Relaxed structures from a DFT study of interstitial F in amorphous InGaZnO4 (cooled at 270 K/ps)

They can include metastable forms and reference structures, such as a clean host or a free molecule. Learned potentials proposed many of the starting structures, and made any amorphous part.

A periodic cell (FGa24In24O96Zn24, charge -1), relaxed in r2SCAN:
169
Lattice="12.9061 0 0 0 12.9061 0 0 0 12.9061" pbc="T T T"
Zn 2.821 3.017 0.174
O 2.515 7.132 0.236
Zn 5.567 2.948 0.323
O 2.113 12.282 0.347
Zn 6.385 7.406 0.365
O 4.244 1.469 0.681
Ga 10.601 10.393 0.72
O 10.059 4.213 0.832
O 5.923 11.912 0.772
O 11.295 12.059 0.797
O 12.108 6.061 0.98
O 7.38 2.791 1.062
Zn 10.497 2.306 1.246
In 1.222 5.911 1.257
O 8.854 10.489 1.301
O 11.56 9.023 1.44
In 8.004 4.756 1.476
Zn 0.853 2.103 1.624
O 5.029 7.397 1.725
In 3.228 8.49 1.652
O 1.582 9.986 1.728
O 1.81 3.97 1.797
O 9.542 0.827 2.111
O 12.049 1.679 2.326
Zn 10.98 5.281 2.341
O 8.222 7.489 2.305
Zn 7.775 1.372 2.373
Ga 8.246 9.29 2.53
In 1.88 12 2.536
Ga 11.167 12.863 2.534
Ga 4.205 1.194 2.568
O 2.224 1.207 2.713
Zn 5.976 11.838 2.749
O 1.475 7.428 2.856
In 0.085 9.083 2.991
O 6.573 9.989 2.952
O 4.318 3.009 3.107
O 12.602 11.614 3.088
O 6.054 0.882 3.172
O 6.571 5.186 3.157
Ga 5.115 6.377 3.225
O 4.032 12.189 3.179
O 9.188 5.036 3.273
Ga 2.833 4.069 3.401
O 3.748 8.872 3.744
O 12.238 4.89 3.754
Zn 5.967 3.478 3.95
O 3.534 5.745 3.88
Ga 7.86 6.554 3.865
O 11.63 7.679 3.896
O 7.772 2.559 4.007
O 9.415 9.786 3.95
Ga 5.527 9.107 4.174
O 6.174 7.4 4.429
O 10.548 12.479 4.525
O 1.754 3.326 4.636
Ga 9.045 3.705 4.634
O 1.83 12.186 4.641
O 7.531 12.207 4.743
Zn 1.927 1.369 4.777
In 12.578 3.163 4.879
Ga 12.375 6.31 4.881
In 2.461 7.65 4.895
Ga 10.254 8.407 4.851
Ga 9.143 11.339 4.968
O 10.554 2.829 5.079
O 0.839 9.207 5.053
In 12.685 12.175 5.129
Ga 6.89 1.157 5.152
O 9.018 7.117 5.158
In 3.738 11.927 5.411
O 5.391 10.232 5.632
O 0.018 1.245 5.684
Zn 10.195 1.112 5.789
O 5.816 2.753 5.769
O 1.082 6.328 5.796
O 5.495 0.096 6.085
O 8.383 4.643 6.074
O 8.263 1.416 6.45
O 11.319 6.216 6.405
O 11.026 9.173 6.351
Ga 6.694 11.434 6.387
O 2.716 1.195 6.57
Ga 12.866 9.612 6.613
O 8.467 10.651 6.579
Ga 9.505 5.966 6.705
Zn 4.491 1.783 6.775
O 0.227 3.687 6.91
Zn 6.661 4.028 6.975
O 3.265 7.903 6.961
O 12.722 11.378 7.009
O 3.078 11.015 7.112
Ga 1.306 5.126 7.186
O 5.82 5.722 7.158
O 10.292 12.885 7.404
In 4.528 9.598 7.624
O 3.002 4.769 7.706
O 8.854 7.368 7.738
In 1.132 1.796 7.823
Zn 7.039 6.929 7.891
In 9.586 9.399 7.915
Zn 11.957 7.15 7.99
Ga 8.805 0.786 8.092
O 6 11.02 8.082
O 0.355 8.782 8.237
In 4.245 6.407 8.296
Zn 11.809 3.935 8.425
O 10.066 4.924 8.442
O 4.551 2.301 8.626
Zn 2.184 8.436 8.637
O 12.13 1.985 8.711
O 0.18 5.674 8.656
O 5.607 8.101 8.654
In 11.884 12.609 8.682
Zn 2.413 11.552 8.816
O 7.138 3.598 8.86
O 7.383 0.181 9.042
O 1.061 12.852 9.133
Ga 3.488 3.67 9.17
Ga 8.926 3.716 9.223
O 9.457 1.986 9.337
O 10.877 8.093 9.251
O 10.87 10.795 9.329
O 3.229 9.851 9.482
O 1.863 2.942 9.561
O 8.354 9.614 9.61
In 6.178 1.775 9.73
Ga 6.284 11.714 9.74
Zn 9.539 6.756 9.796
O 2.716 6.96 9.816
O 7.576 6.503 9.908
O 4.591 4.933 10.055
In 12.313 9.464 10.215
Zn 11.098 2.003 10.487
In 0.865 6.267 10.511
In 6.799 8.397 10.485
Ga 9.555 10.484 10.654
O 5.477 0.099 10.809
F 2.954 12.477 10.82
O 11.783 0.177 10.876
O 11.787 3.857 10.91
In 6.684 4.885 10.869
O 5.944 10.357 10.945
Zn 0.759 3.328 11.13
O 8.858 4.131 11.054
Zn 4.108 9.229 11.092
In 0.921 0.068 11.409
O 0.093 7.908 11.41
O 0.676 10.761 11.378
O 6.482 2.828 11.463
O 10.29 6.415 11.588
O 5.081 7.553 11.565
O 8.77 11.802 11.62
In 3.69 5.982 11.813
Ga 10.445 4.636 11.936
O 1.61 4.952 11.883
O 10.675 9.621 11.885
Zn 8.263 2.479 12.156
Zn 10.305 12.868 12.245
O 10.03 1.849 12.276
O 1.212 1.976 12.498
O 7.552 8.696 12.458
In 4.307 12.51 12.513
In 7.263 10.726 12.726
In 11.402 7.662 12.755
O 3.524 9.912 12.799
Ga 1.778 10.479 12.8
O 4.216 4.26 12.89
O 6.947 5.582 12.858

A periodic cell (FGa24In24O96Zn24, charge -1), relaxed in HSE06:
169
Lattice="12.9061 0 0 0 12.9061 0 0 0 12.9061" pbc="T T T"
Zn 2.832 3.013 0.178
Zn 5.578 2.971 0.317
O 2.52 7.084 0.252
Zn 6.359 7.388 0.346
O 2.159 12.267 0.353
O 4.259 1.487 0.69
Ga 10.588 10.371 0.725
O 5.887 11.875 0.732
O 10.058 4.218 0.825
O 11.264 12.038 0.801
O 12.123 6.07 0.994
O 7.387 2.804 1.065
Zn 10.489 2.299 1.225
In 1.224 5.893 1.265
O 8.839 10.456 1.289
O 11.575 9.016 1.435
In 8.005 4.758 1.478
Zn 0.863 2.092 1.617
In 3.216 8.465 1.648
O 5.022 7.396 1.73
O 1.821 3.968 1.791
O 1.577 9.994 1.753
O 9.546 0.832 2.128
O 12.047 1.683 2.274
Zn 10.984 5.269 2.343
O 8.224 7.494 2.321
Zn 7.778 1.385 2.384
Ga 8.233 9.291 2.543
In 1.881 12.005 2.546
Ga 11.177 12.88 2.518
Ga 4.21 1.194 2.575
O 2.234 1.2 2.707
Zn 5.94 11.824 2.704
O 1.482 7.414 2.851
In 0.098 9.045 2.981
O 6.566 9.992 2.965
O 4.314 2.997 3.131
O 12.618 11.685 3.084
O 6.057 0.859 3.158
O 6.569 5.186 3.16
Ga 5.113 6.376 3.225
O 4.023 12.185 3.185
O 9.177 5.019 3.265
Ga 2.833 4.063 3.404
O 3.747 8.844 3.742
O 12.219 4.892 3.78
O 3.537 5.736 3.874
Ga 7.856 6.55 3.864
O 11.632 7.685 3.908
O 7.763 2.551 4.024
Zn 5.963 3.478 3.966
O 9.402 9.783 3.96
Ga 5.521 9.098 4.175
O 6.173 7.397 4.423
O 10.549 12.466 4.541
O 1.728 3.326 4.612
Ga 9.041 3.699 4.637
O 1.841 12.199 4.649
Zn 1.919 1.378 4.79
O 7.545 12.212 4.785
In 12.567 3.179 4.912
Ga 12.371 6.315 4.892
In 2.458 7.653 4.899
Ga 10.246 8.404 4.851
O 0.828 9.199 5.043
Ga 9.151 11.332 4.988
O 10.549 2.822 5.073
O 9.025 7.101 5.149
In 12.691 12.2 5.119
Ga 6.89 1.154 5.17
In 3.746 11.914 5.395
O 5.394 10.222 5.632
O 0.011 1.258 5.675
Zn 10.183 1.102 5.79
O 5.819 2.746 5.783
O 1.084 6.334 5.795
O 5.479 0.09 6.069
O 8.394 4.64 6.078
O 11.321 6.222 6.412
O 11.018 9.158 6.354
Ga 6.698 11.425 6.379
O 8.26 1.414 6.465
O 2.698 1.232 6.59
Ga 12.849 9.617 6.599
O 8.473 10.632 6.588
Ga 9.511 5.963 6.708
Zn 4.49 1.766 6.788
O 0.233 3.7 6.921
Zn 6.661 4.034 6.982
O 3.277 7.917 6.952
O 12.7 11.381 6.98
O 3.099 11.02 7.096
Ga 1.305 5.141 7.193
O 5.819 5.728 7.178
O 10.287 12.896 7.431
In 4.538 9.613 7.628
O 2.999 4.798 7.715
O 8.854 7.363 7.729
In 1.134 1.805 7.841
Zn 7.038 6.938 7.905
In 9.585 9.383 7.916
Zn 11.959 7.158 7.997
Ga 8.803 0.798 8.107
O 6.003 11.04 8.075
O 0.351 8.803 8.23
In 4.247 6.425 8.293
Zn 11.815 3.936 8.436
O 10.071 4.924 8.445
O 4.568 2.323 8.628
Zn 2.186 8.454 8.607
O 12.143 1.984 8.713
O 0.191 5.691 8.664
O 5.604 8.115 8.652
In 11.883 12.607 8.68
Zn 2.416 11.561 8.79
O 7.145 3.61 8.87
O 7.383 0.203 9.067
O 1.05 12.84 9.126
Ga 3.495 3.685 9.158
Ga 8.929 3.728 9.228
O 9.462 2.005 9.331
O 10.877 8.102 9.253
O 10.883 10.791 9.342
O 1.878 2.947 9.546
O 3.234 9.863 9.464
O 8.371 9.582 9.615
In 6.178 1.793 9.734
Ga 6.272 11.734 9.734
Zn 9.54 6.771 9.813
O 2.725 6.987 9.799
O 7.575 6.515 9.921
O 4.591 4.943 10.054
In 12.316 9.47 10.218
Zn 11.091 1.997 10.489
In 0.896 6.29 10.5
In 6.788 8.405 10.481
Ga 9.565 10.456 10.655
O 5.458 0.118 10.793
F 2.945 12.503 10.822
O 11.793 0.177 10.873
O 11.786 3.838 10.925
In 6.686 4.896 10.864
O 5.948 10.366 10.924
Zn 0.77 3.324 11.121
O 8.862 4.145 11.055
Zn 4.093 9.216 11.083
In 0.919 0.053 11.402
O 0.096 7.91 11.393
O 0.673 10.762 11.402
O 6.485 2.844 11.454
O 5.075 7.535 11.546
O 10.316 6.415 11.597
O 8.774 11.767 11.62
O 1.619 4.955 11.843
In 3.691 5.971 11.811
Ga 10.45 4.636 11.934
O 10.68 9.603 11.891
Zn 8.263 2.5 12.157
Zn 10.305 12.853 12.235
O 10.012 1.83 12.269
O 7.514 8.696 12.449
O 1.232 1.958 12.478
In 4.306 12.572 12.499
In 7.257 10.716 12.71
In 11.431 7.657 12.752
O 3.476 9.815 12.803
Ga 1.78 10.477 12.82
O 4.217 4.264 12.878
O 6.951 5.567 12.858
